Relaxed structures from a DFT study of AlEt3 adsorbed on bare anatase TiO2(101)

They can include metastable forms and reference structures, such as a clean host or a free molecule. Learned potentials proposed many of the starting structures, and made any amorphous part.

A slab (AlC6H15O96Ti48), relaxed in r2SCAN+rVV10 with the first 36 atoms held:
166
Lattice="11.3252 0 0 0 10.2475 0 0 0 34" pbc="T T F"
O 3.773 1.525 5
O 7.548 1.525 5
O 11.323 1.525 5
O 1.885 6.649 5
O 5.661 6.649 5
O 9.436 6.649 5
O 1.886 3.627 5.66
O 5.661 3.627 5.66
O 9.436 3.627 5.66
O 3.773 8.751 5.66
O 7.548 8.751 5.66
O 11.323 8.751 5.66
Ti 3.774 3.12 5.878
Ti 7.549 3.12 5.878
Ti 11.324 3.12 5.878
Ti 1.886 8.243 5.878
Ti 5.661 8.243 5.878
Ti 9.436 8.243 5.878
Ti 3.773 0.345 6.408
Ti 7.548 0.345 6.408
Ti 11.323 0.345 6.408
O 3.773 5.083 6.402
O 7.548 5.083 6.402
O 11.323 5.083 6.402
Ti 1.885 5.469 6.408
Ti 5.66 5.469 6.408
Ti 9.435 5.469 6.408
O 1.886 10.207 6.402
O 5.661 10.207 6.402
O 9.436 10.207 6.402
O 3.773 2.171 7.378
O 7.549 2.171 7.378
O 11.324 2.171 7.378
O 1.886 7.295 7.378
O 5.661 7.295 7.378
O 9.436 7.295 7.378
O 9.436 5.041 8.449
O 1.886 5.041 8.453
O 5.661 5.041 8.453
O 0 10.165 8.45
O 3.773 10.16 8.461
O 7.546 10.164 8.45
Ti -0.001 1.673 9.319
Ti 3.774 1.657 9.314
Ti 7.548 1.672 9.319
Ti 1.886 6.792 9.32
Ti 5.66 6.792 9.32
Ti 9.435 6.795 9.32
O 1.888 2.068 9.372
O 5.659 2.068 9.372
O 9.436 2.071 9.369
O 3.773 7.193 9.373
O 7.547 7.194 9.37
O 11.324 7.194 9.37
O 0 3.566 9.942
O 3.773 3.565 9.94
O 7.547 3.566 9.943
O 1.886 8.687 9.947
O 5.66 8.687 9.948
O 9.436 8.689 9.944
Ti 1.891 3.948 9.995
Ti 5.656 3.949 9.995
Ti 9.436 3.951 9.989
Ti -0.001 9.075 9.99
Ti 3.773 9.062 10.02
Ti 7.547 9.075 9.99
O 0 0.612 10.841
O 7.549 0.612 10.841
O 1.892 5.735 10.846
O 5.654 5.736 10.846
O 9.435 5.735 10.84
O 3.774 0.607 10.85
O 1.891 3.532 11.963
O 5.656 3.533 11.962
O 9.436 3.535 11.957
O 3.772 8.645 11.991
O 0.005 8.658 11.956
O 7.539 8.658 11.957
Ti -0.001 0.202 12.806
Ti 3.774 0.182 12.792
Ti 7.549 0.201 12.806
Ti 1.883 5.32 12.809
Ti 5.661 5.321 12.809
Ti 9.435 5.322 12.807
O 1.889 0.581 12.863
O 5.66 0.582 12.862
O 9.437 0.587 12.854
O 3.772 5.706 12.884
O 7.546 5.71 12.853
O 11.324 5.71 12.852
O 0 2.075 13.435
O 3.774 2.074 13.446
O 7.549 2.076 13.433
O 9.435 7.202 13.424
Ti 1.892 2.471 13.492
Ti 5.656 2.472 13.491
Ti 9.436 2.479 13.483
O 1.885 7.193 13.462
O 5.659 7.193 13.463
Ti 7.548 7.602 13.482
Ti 11.322 7.601 13.48
Ti 3.772 7.571 13.568
O 1.876 4.233 14.346
O 5.667 4.235 14.347
O 9.436 4.24 14.345
O 7.556 9.361 14.342
O 11.319 9.361 14.341
O 3.778 9.372 14.36
O 1.878 1.999 15.445
O 5.675 2.001 15.442
O 9.435 2 15.43
O 7.562 7.12 15.427
O 11.3 7.121 15.424
O 3.767 7.143 15.521
Ti 3.777 8.986 16.317
Ti 1.872 3.836 16.37
Ti 5.674 3.841 16.372
Ti 9.435 3.826 16.391
O 7.551 4.223 16.376
O 11.319 4.221 16.38
O 3.772 4.267 16.359
Ti 0.002 8.966 16.372
Ti 7.55 8.965 16.376
O 1.885 9.364 16.355
O 5.668 9.365 16.357
O 9.438 9.351 16.375
Ti 9.438 1.053 16.932
Ti 7.555 6.186 16.934
Ti 11.309 6.187 16.93
Ti 1.889 1.063 16.966
Ti 5.665 1.065 16.959
O 3.777 0.568 17.129
O 7.555 0.556 17.15
O 11.32 0.556 17.144
O 1.865 5.683 17.144
Ti 3.764 6.108 17.096
O 5.679 5.68 17.163
O 9.434 5.669 17.167
O 1.905 2.686 17.804
O 5.643 2.686 17.802
O 9.436 2.66 17.802
O 0.006 7.792 17.791
O 7.553 7.793 17.792
O 3.786 7.908 17.849
H 3.891 4.643 18.729
H 1.685 9.74 18.849
H 5.797 9.723 18.935
C 3.71 5.441 19.466
Al 3.765 7.539 19.631
H 1.564 5.106 19.701
C 1.87 9.758 19.931
H 6.301 7.51 20.041
C 5.809 9.605 20.028
H 2.72 0.174 20.117
H 4.622 5.342 20.076
H 1.234 7.718 20.18
C 2.484 4.998 20.279
H 5.082 0.062 20.441
C 5.483 8.149 20.389
C 2.12 8.319 20.406
H 6.801 9.925 20.359
H 0.988 10.219 20.386
H 2.561 3.947 20.572
H 2.361 5.589 21.189
H 5.468 8.048 21.481
H 2.212 8.318 21.5

A slab (AlC6H15O96Ti48), relaxed in r2SCAN+rVV10 with the first 36 atoms held:
166
Lattice="11.3252 0 0 0 10.2475 0 0 0 34" pbc="T T F"
O 3.773 1.525 5
O 7.548 1.525 5
O 11.323 1.525 5
O 1.885 6.649 5
O 5.661 6.649 5
O 9.436 6.649 5
O 1.886 3.627 5.66
O 5.661 3.627 5.66
O 9.436 3.627 5.66
O 3.773 8.751 5.66
O 7.548 8.751 5.66
O 11.323 8.751 5.66
Ti 3.774 3.12 5.878
Ti 7.549 3.12 5.878
Ti 11.324 3.12 5.878
Ti 1.886 8.243 5.878
Ti 5.661 8.243 5.878
Ti 9.436 8.243 5.878
Ti 3.773 0.345 6.408
Ti 7.548 0.345 6.408
Ti 11.323 0.345 6.408
O 3.773 5.083 6.402
O 7.548 5.083 6.402
O 11.323 5.083 6.402
Ti 1.885 5.469 6.408
Ti 5.66 5.469 6.408
Ti 9.435 5.469 6.408
O 1.886 10.207 6.402
O 5.661 10.207 6.402
O 9.436 10.207 6.402
O 3.773 2.171 7.378
O 7.549 2.171 7.378
O 11.324 2.171 7.378
O 1.886 7.295 7.378
O 5.661 7.295 7.378
O 9.436 7.295 7.378
O 9.436 5.041 8.449
O 1.886 5.042 8.452
O 5.661 5.042 8.45
O 0 10.163 8.451
O 3.773 10.159 8.462
O 7.546 10.163 8.451
Ti 0 1.671 9.32
Ti 3.774 1.655 9.315
Ti 7.549 1.67 9.319
Ti 1.886 6.792 9.32
Ti 5.66 6.794 9.32
Ti 9.436 6.795 9.32
O 1.889 2.067 9.373
O 5.66 2.067 9.372
O 9.437 2.07 9.369
O -0.001 7.194 9.37
O 3.773 7.194 9.373
O 7.548 7.195 9.37
O 0 3.565 9.94
O 3.774 3.564 9.936
O 7.548 3.565 9.94
O 9.436 8.689 9.946
Ti 1.892 3.947 9.992
Ti 5.657 3.948 9.989
Ti 9.437 3.95 9.988
O 1.886 8.687 9.951
O 5.66 8.687 9.951
Ti -0.001 9.075 9.992
Ti 3.773 9.063 10.023
Ti 7.548 9.074 9.992
O 0 0.611 10.843
O 7.552 0.61 10.842
O 1.893 5.735 10.846
O 5.654 5.737 10.844
O 9.436 5.735 10.84
O 3.775 0.606 10.851
O 1.892 3.531 11.958
O 5.657 3.535 11.953
O 9.44 3.534 11.956
O 3.771 8.643 11.995
O 0.004 8.656 11.96
O 7.541 8.655 11.961
Ti 0.002 0.197 12.809
Ti 3.777 0.176 12.798
Ti 7.552 0.197 12.807
Ti 1.884 5.32 12.805
Ti 5.661 5.324 12.805
Ti 9.435 5.321 12.806
O 1.891 0.577 12.863
O 5.662 0.579 12.858
O 9.439 0.58 12.859
O -0.001 5.71 12.852
O 3.772 5.706 12.886
O 7.547 5.71 12.852
O 0.001 2.073 13.433
O 3.776 2.074 13.439
O 7.552 2.076 13.423
O 9.435 7.2 13.429
Ti 1.895 2.468 13.485
Ti 5.659 2.471 13.474
Ti 9.439 2.477 13.481
O 1.885 7.191 13.466
O 5.66 7.192 13.466
Ti 7.549 7.6 13.488
Ti 11.323 7.6 13.485
Ti 3.772 7.57 13.577
O 1.874 4.228 14.341
O 5.671 4.232 14.338
O 9.437 4.236 14.343
O 0.002 9.36 14.348
O 7.555 9.36 14.347
O 3.786 9.372 14.367
O 1.881 1.991 15.439
O 5.685 1.998 15.421
O 9.434 1.993 15.431
O 7.563 7.114 15.433
O 11.297 7.119 15.429
O 3.764 7.143 15.524
O 3.773 4.261 16.341
Ti 3.784 8.969 16.331
Ti 1.87 3.831 16.358
Ti 5.677 3.842 16.36
Ti 9.435 3.821 16.39
O 7.553 4.221 16.371
O 11.318 4.214 16.375
Ti 0.01 8.962 16.382
Ti 7.557 8.96 16.381
O 1.893 9.354 16.374
O 5.673 9.356 16.379
O 9.444 9.35 16.38
Ti 9.443 1.049 16.935
Ti 5.67 1.064 16.93
Ti 7.557 6.182 16.944
Ti 11.307 6.181 16.932
Ti 1.898 1.06 16.962
O 3.788 0.567 17.125
O 1.863 5.677 17.129
Ti 3.76 6.089 17.1
O 0.003 0.552 17.151
O 7.556 0.551 17.162
O 5.679 5.671 17.162
O 9.435 5.661 17.173
O 1.911 2.684 17.796
O 5.643 2.679 17.784
O 9.438 2.656 17.803
O 0.009 7.785 17.797
O 7.567 7.792 17.794
O 3.809 7.889 17.861
H 3.827 4.583 18.691
H 1.79 9.767 18.91
C 3.67 5.388 19.426
Al 3.838 7.483 19.638
H 1.504 5.175 19.652
H 6.084 8.639 19.69
H 6.703 6.133 19.824
H 4.568 5.245 20.046
C 2.058 9.777 19.975
H 2.966 0.131 20.086
C 2.417 4.999 20.225
H 1.323 7.77 20.234
C 5.607 7.944 20.395
C 2.241 8.325 20.445
H 1.251 0.054 20.494
H 2.431 3.939 20.492
C 6.581 6.798 20.688
H 7.582 7.151 20.955
H 2.329 5.574 21.149
H 5.451 8.525 21.313
H 6.229 6.169 21.51
H 2.355 8.318 21.536

A slab (AlC6H15O96Ti48), relaxed in r2SCAN+rVV10 with the first 36 atoms held:
166
Lattice="11.3252 0 0 0 10.2475 0 0 0 34" pbc="T T F"
O 3.773 1.525 5
O 7.548 1.525 5
O 11.323 1.525 5
O 1.885 6.649 5
O 5.661 6.649 5
O 9.436 6.649 5
O 1.886 3.627 5.66
O 5.661 3.627 5.66
O 9.436 3.627 5.66
O 3.773 8.751 5.66
O 7.548 8.751 5.66
O 11.323 8.751 5.66
Ti 3.774 3.12 5.878
Ti 7.549 3.12 5.878
Ti 11.324 3.12 5.878
Ti 1.886 8.243 5.878
Ti 5.661 8.243 5.878
Ti 9.436 8.243 5.878
Ti 3.773 0.345 6.408
Ti 7.548 0.345 6.408
Ti 11.323 0.345 6.408
O 3.773 5.083 6.402
O 7.548 5.083 6.402
O 11.323 5.083 6.402
Ti 1.885 5.469 6.408
Ti 5.66 5.469 6.408
Ti 9.435 5.469 6.408
O 1.886 10.207 6.402
O 5.661 10.207 6.402
O 9.436 10.207 6.402
O 3.773 2.171 7.378
O 7.549 2.171 7.378
O 11.324 2.171 7.378
O 1.886 7.295 7.378
O 5.661 7.295 7.378
O 9.436 7.295 7.378
O 5.66 5.043 8.448
O 9.436 5.044 8.447
O 1.886 5.043 8.452
O -0.001 10.159 8.461
O 3.772 10.16 8.457
O 7.549 10.162 8.451
Ti 3.774 1.663 9.321
Ti 7.548 1.669 9.32
Ti 11.323 1.657 9.32
Ti 1.885 6.798 9.316
Ti 5.66 6.798 9.318
Ti 9.437 6.798 9.318
O 1.885 2.066 9.372
O 5.66 2.068 9.37
O 9.437 2.066 9.37
O 0 7.197 9.372
O 3.772 7.196 9.371
O 7.549 7.197 9.369
O 0 3.565 9.932
O 3.772 3.564 9.936
O 7.548 3.566 9.935
Ti 1.884 3.943 9.988
Ti 5.659 3.949 9.985
Ti 9.439 3.947 9.983
O 1.886 8.687 9.956
O 5.66 8.689 9.952
O 9.437 8.689 9.954
Ti -0.001 9.072 10.018
Ti 3.773 9.074 10.007
Ti 7.548 9.077 9.995
O 3.771 0.608 10.849
O 7.547 0.611 10.842
O 1.883 5.735 10.846
O 5.658 5.737 10.839
O 9.441 5.737 10.839
O 0.001 0.608 10.852
O 5.655 3.536 11.947
O 9.446 3.534 11.942
O 1.882 3.53 11.957
O 0.003 8.648 11.991
O 3.769 8.65 11.981
O 7.549 8.657 11.966
Ti 3.776 0.184 12.821
Ti 7.547 0.193 12.815
Ti 11.321 0.175 12.823
Ti 1.886 5.335 12.784
Ti 5.66 5.328 12.798
Ti 9.436 5.329 12.794
O 7.547 5.719 12.847
O 1.885 0.576 12.869
O 5.658 0.576 12.859
O 9.438 0.576 12.856
O 0.001 5.707 12.875
O 3.772 5.714 12.86
O 0 2.072 13.443
O 3.773 2.072 13.431
O 7.547 2.078 13.407
Ti 1.885 2.459 13.477
Ti 5.66 2.475 13.469
Ti 9.438 2.472 13.463
O 1.885 7.19 13.473
O 5.66 7.199 13.452
O 9.438 7.196 13.453
Ti 3.774 7.597 13.526
Ti 7.548 7.602 13.496
Ti 11.322 7.588 13.556
O 1.902 4.229 14.336
O 5.663 4.233 14.328
O 9.418 4.231 14.32
O 3.769 9.363 14.368
O 7.547 9.368 14.356
O 11.322 9.362 14.374
O 5.672 1.993 15.417
O 9.409 1.993 15.407
O 7.552 7.133 15.435
O 1.903 2.001 15.453
O 3.784 7.125 15.474
O 11.312 7.126 15.499
Ti 9.431 3.841 16.336
Ti 1.875 3.898 16.288
O 3.775 4.23 16.349
O 7.548 4.224 16.349
O 11.321 4.244 16.29
Ti 5.661 3.836 16.355
Ti 11.31 8.946 16.411
Ti 3.778 8.956 16.414
Ti 7.546 8.957 16.407
O 5.657 9.348 16.404
O 9.432 9.344 16.408
O 1.883 9.376 16.416
Ti 5.662 1.067 16.932
Ti 9.433 1.07 16.923
Ti 7.548 6.177 16.931
Ti 1.884 1.046 16.951
Ti 3.787 6.177 16.999
O 11.311 0.579 17.115
O 1.891 5.672 17.106
O 5.676 5.677 17.12
O 9.419 5.671 17.138
Ti 11.304 6.173 17.065
O 3.776 0.572 17.153
O 7.546 0.557 17.161
O 1.846 2.72 17.84
O 5.654 2.677 17.784
O 9.457 2.684 17.77
O 3.769 7.801 17.834
O 7.544 7.778 17.809
O 11.317 7.812 17.854
H 11.015 4.498 18.536
H 4.195 4.727 18.779
H 1.624 10.243 18.986
H 0.813 5.684 19.33
C 0.206 4.776 19.463
Al 1.486 3.223 19.642
H 3.142 5.879 19.675
C 3.842 5.041 19.771
C 1.686 0.313 20.043
H 11.085 1.3 20.029
H 2.741 0.51 20.25
H 4.73 5.43 20.28
H 9.809 5.831 20.342
C 0.784 1.51 20.36
C 3.199 3.825 20.441
H 3.937 3.015 20.485
C 10.477 4.989 20.549
H 1.413 9.645 20.577
H 9.857 4.097 20.662
H 0.717 1.607 21.451
H 2.98 4.075 21.488
H 10.945 5.184 21.517

A slab (AlC6H15O96Ti48), relaxed in r2SCAN+rVV10 with the first 36 atoms held:
166
Lattice="11.3252 0 0 0 10.2475 0 0 0 34" pbc="T T F"
O 3.773 1.525 5
O 7.548 1.525 5
O 11.323 1.525 5
O 1.885 6.649 5
O 5.661 6.649 5
O 9.436 6.649 5
O 1.886 3.627 5.66
O 5.661 3.627 5.66
O 9.436 3.627 5.66
O 3.773 8.751 5.66
O 7.548 8.751 5.66
O 11.323 8.751 5.66
Ti 3.774 3.12 5.878
Ti 7.549 3.12 5.878
Ti 11.324 3.12 5.878
Ti 1.886 8.243 5.878
Ti 5.661 8.243 5.878
Ti 9.436 8.243 5.878
Ti 3.773 0.345 6.408
Ti 7.548 0.345 6.408
Ti 11.323 0.345 6.408
O 3.773 5.083 6.402
O 7.548 5.083 6.402
O 11.323 5.083 6.402
Ti 1.885 5.469 6.408
Ti 5.66 5.469 6.408
Ti 9.435 5.469 6.408
O 1.886 10.207 6.402
O 5.661 10.207 6.402
O 9.436 10.207 6.402
O 3.773 2.171 7.378
O 7.549 2.171 7.378
O 11.324 2.171 7.378
O 1.886 7.295 7.378
O 5.661 7.295 7.378
O 9.436 7.295 7.378
O 3.774 10.158 8.448
O 1.884 5.039 8.454
O 5.661 5.039 8.456
O 9.435 5.039 8.452
O -0.001 10.161 8.456
O 7.55 10.16 8.456
Ti 3.77 1.678 9.292
Ti 7.549 1.665 9.309
Ti 11.32 1.662 9.316
Ti 1.88 6.783 9.317
Ti 5.667 6.781 9.316
Ti 9.44 6.782 9.318
O 1.885 2.057 9.389
O 5.66 2.055 9.389
O 9.434 2.057 9.387
O -0.001 7.182 9.388
O 3.775 7.181 9.38
O 7.55 7.181 9.387
O 3.772 3.563 9.93
O 7.546 3.564 9.933
O 11.323 3.565 9.936
O 1.887 8.687 9.939
O 5.662 8.687 9.935
O 9.437 8.685 9.944
Ti 1.881 3.942 9.995
Ti 5.662 3.938 9.997
Ti 9.435 3.941 9.994
Ti 3.775 9.046 9.971
Ti 7.552 9.059 9.991
Ti 11.324 9.067 9.998
O 3.768 0.601 10.839
O 7.551 0.601 10.857
O 11.315 0.602 10.858
O 1.891 5.728 10.857
O 5.659 5.728 10.86
O 9.439 5.725 10.854
O 1.887 3.519 11.964
O 5.658 3.513 11.965
O 9.429 3.515 11.962
O 0.01 8.64 11.975
O 3.784 8.63 11.975
O 7.538 8.634 11.975
Ti 3.765 0.233 12.706
Ti 7.544 0.19 12.765
Ti 11.316 0.178 12.795
Ti 1.868 5.291 12.799
Ti 5.676 5.287 12.794
Ti 9.451 5.289 12.797
O 1.881 0.548 12.884
O 5.655 0.546 12.883
O 9.429 0.532 12.907
O 0.003 5.673 12.889
O 3.777 5.683 12.902
O 7.552 5.674 12.89
O 3.767 2.061 13.425
O 7.545 2.054 13.431
O 11.317 2.059 13.418
O 9.444 7.185 13.417
Ti 1.871 2.45 13.485
Ti 5.662 2.439 13.493
Ti 9.433 2.447 13.486
O 1.892 7.18 13.451
O 5.663 7.171 13.481
Ti 3.775 7.533 13.457
Ti 0 7.583 13.498
Ti 7.562 7.552 13.48
O 1.872 4.197 14.372
O 5.67 4.19 14.364
O 9.451 4.192 14.37
O -0.001 9.321 14.398
O 7.522 9.325 14.392
O 3.752 9.383 14.362
O 1.85 1.939 15.438
O 9.446 1.932 15.436
O 0.001 7.057 15.446
O 7.634 7.064 15.448
O 5.658 1.93 15.45
O 3.75 7.142 15.525
Ti 3.764 9.048 16.133
Ti 5.693 3.747 16.336
Ti 7.524 8.949 16.268
Ti 1.849 3.739 16.362
Ti 9.459 3.74 16.363
O 3.768 4.166 16.37
O 7.56 4.16 16.405
Ti 11.305 8.892 16.37
O 0.007 4.144 16.456
O 1.902 9.21 16.531
O 5.621 9.244 16.473
O 9.403 9.204 16.518
Ti 1.856 0.991 16.946
Ti 9.427 0.981 16.941
Ti 3.777 5.987 16.88
Ti 7.597 6.07 16.913
Ti 5.653 1.012 16.99
Ti 0 6.13 16.953
O 3.753 0.52 17.089
O 7.534 0.488 17.093
O 11.31 0.474 17.127
O 5.653 5.612 17.078
O 9.441 5.623 17.14
O 1.919 5.635 17.184
O 1.889 2.583 17.811
O 5.664 2.625 17.812
O 9.424 2.572 17.807
O 7.261 7.673 17.847
O 11.317 7.688 17.84
O 4.072 7.491 18.226
H 2.07 7.913 18.563
H 7.336 4.813 18.952
Al 5.853 7.752 19.005
C 2.988 7.881 19.145
H 5.031 10.21 19.16
H 3.221 8.894 19.484
H 6.746 10.064 19.524
C 5.768 9.604 19.718
H 8.332 6.033 19.788
C 7.445 5.4 19.878
H 2.675 5.91 19.962
H 5.324 5.503 20.186
C 6.173 6.196 20.195
C 2.84 6.933 20.308
H 7.673 4.635 20.627
H 1.96 7.234 20.882
H 3.702 6.943 20.974
H 6.233 6.555 21.232
C 5.447 9.758 21.212
H 5.463 0.554 21.539
H 4.46 9.358 21.463
H 6.17 9.214 21.824

A slab (AlC6H15O96Ti48), relaxed in r2SCAN+rVV10 with the first 36 atoms held:
166
Lattice="11.3252 0 0 0 10.2475 0 0 0 34" pbc="T T F"
O 3.773 1.525 5
O 7.548 1.525 5
O 11.323 1.525 5
O 1.885 6.649 5
O 5.661 6.649 5
O 9.436 6.649 5
O 1.886 3.627 5.66
O 5.661 3.627 5.66
O 9.436 3.627 5.66
O 3.773 8.751 5.66
O 7.548 8.751 5.66
O 11.323 8.751 5.66
Ti 3.774 3.12 5.878
Ti 7.549 3.12 5.878
Ti 11.324 3.12 5.878
Ti 1.886 8.243 5.878
Ti 5.661 8.243 5.878
Ti 9.436 8.243 5.878
Ti 3.773 0.345 6.408
Ti 7.548 0.345 6.408
Ti 11.323 0.345 6.408
O 3.773 5.083 6.402
O 7.548 5.083 6.402
O 11.323 5.083 6.402
Ti 1.885 5.469 6.408
Ti 5.66 5.469 6.408
Ti 9.435 5.469 6.408
O 1.886 10.207 6.402
O 5.661 10.207 6.402
O 9.436 10.207 6.402
O 3.773 2.171 7.378
O 7.549 2.171 7.378
O 11.324 2.171 7.378
O 1.886 7.295 7.378
O 5.661 7.295 7.378
O 9.436 7.295 7.378
O 1.886 5.036 8.454
O 5.661 5.038 8.453
O 9.436 5.038 8.453
O 3.775 10.162 8.452
O 7.548 10.161 8.457
O 11.322 10.162 8.452
Ti 3.78 1.667 9.307
Ti 7.549 1.658 9.318
Ti 11.318 1.667 9.307
Ti 1.886 6.79 9.302
Ti 5.666 6.783 9.316
Ti 9.43 6.782 9.316
O 1.886 2.056 9.387
O 5.661 2.055 9.389
O 9.436 2.055 9.389
O 3.773 7.179 9.386
O 7.548 7.182 9.388
O 11.323 7.179 9.386
O 3.774 3.563 9.934
O 7.549 3.563 9.936
O 11.323 3.563 9.934
O 1.886 8.687 9.924
O 5.66 8.686 9.94
O 9.436 8.686 9.939
Ti 1.886 3.927 9.987
Ti 5.664 3.941 9.995
Ti 9.433 3.942 9.995
Ti 3.775 9.056 9.983
Ti 7.548 9.067 10.001
Ti 11.321 9.055 9.983
O -0.001 0.602 10.854
O 3.774 0.602 10.854
O 7.549 0.603 10.86
O 1.887 5.728 10.854
O 5.664 5.724 10.854
O 9.43 5.723 10.854
O 1.886 3.51 11.97
O 5.66 3.514 11.968
O 9.439 3.513 11.969
O 0.013 8.634 11.96
O 3.757 8.635 11.964
O 7.548 8.643 11.974
Ti 1.885 5.319 12.744
Ti 3.791 0.192 12.756
Ti 7.55 0.173 12.8
Ti 11.309 0.192 12.756
Ti 5.675 5.291 12.795
Ti 9.42 5.29 12.796
O 1.887 0.544 12.904
O 5.663 0.543 12.896
O 9.437 0.543 12.897
O 3.773 5.671 12.887
O 7.547 5.662 12.902
O 11.322 5.671 12.882
O 3.776 2.054 13.433
O 7.55 2.058 13.429
O 11.324 2.053 13.44
O 5.666 7.183 13.408
O 9.428 7.183 13.407
Ti 1.888 2.411 13.47
Ti 5.669 2.453 13.494
Ti 9.431 2.454 13.496
O 1.885 7.171 13.466
Ti 3.785 7.547 13.461
Ti 11.31 7.547 13.459
Ti 7.548 7.581 13.501
O 1.881 4.216 14.37
O 5.664 4.199 14.381
O 9.432 4.199 14.382
O 3.803 9.323 14.372
O 7.549 9.319 14.394
O 11.3 9.321 14.366
O 5.676 1.946 15.444
O 9.418 1.948 15.447
O 3.864 7.071 15.444
O 11.227 7.067 15.435
O 1.899 1.972 15.468
O 7.543 7.058 15.455
Ti 1.881 3.86 16.21
Ti 3.8 8.955 16.242
Ti 11.3 8.958 16.239
O 1.89 9.33 16.329
Ti 5.675 3.766 16.368
Ti 9.416 3.767 16.372
O 3.77 4.173 16.434
O 11.321 4.174 16.439
Ti 7.551 8.885 16.384
O 7.545 4.15 16.478
O 5.644 9.217 16.515
O 9.455 9.222 16.509
Ti 1.891 0.926 16.913
Ti 5.678 1.004 16.95
Ti 3.795 6.1 16.918
Ti 11.289 6.103 16.916
Ti 9.425 1.007 16.953
Ti 7.543 6.136 16.972
O 0 0.499 17.087
O 3.78 0.496 17.092
O 7.551 0.487 17.124
O 1.882 5.602 17.083
O 5.639 5.638 17.184
O 9.446 5.642 17.171
O 5.649 2.583 17.818
O 9.457 2.585 17.823
O 0.335 7.735 17.807
O 3.422 7.712 17.839
O 7.551 7.709 17.84
O 1.869 2.604 17.865
Al 1.871 7.979 18.811
H 2.016 0.469 19.071
C 1.727 3.046 19.221
H 1.302 4.048 19.194
H 3.779 3.686 19.417
H 11.229 5.56 19.481
C 1.833 9.786 19.632
H 1.004 2.39 19.712
H 10.993 10.033 19.791
C 3.061 3.044 19.93
H 3.486 2.041 19.969
H 2.423 5.763 20.046
C 1.721 6.587 20.214
H 2.696 9.785 20.315
C 0.302 6.034 20.393
C 0.543 9.963 20.444
H 10.911 6.821 20.639
H 2.931 3.409 20.951
H 0.549 0.603 21.084
H 0.378 9.104 21.099
H 0.228 5.266 21.17
H 2.043 7.029 21.166
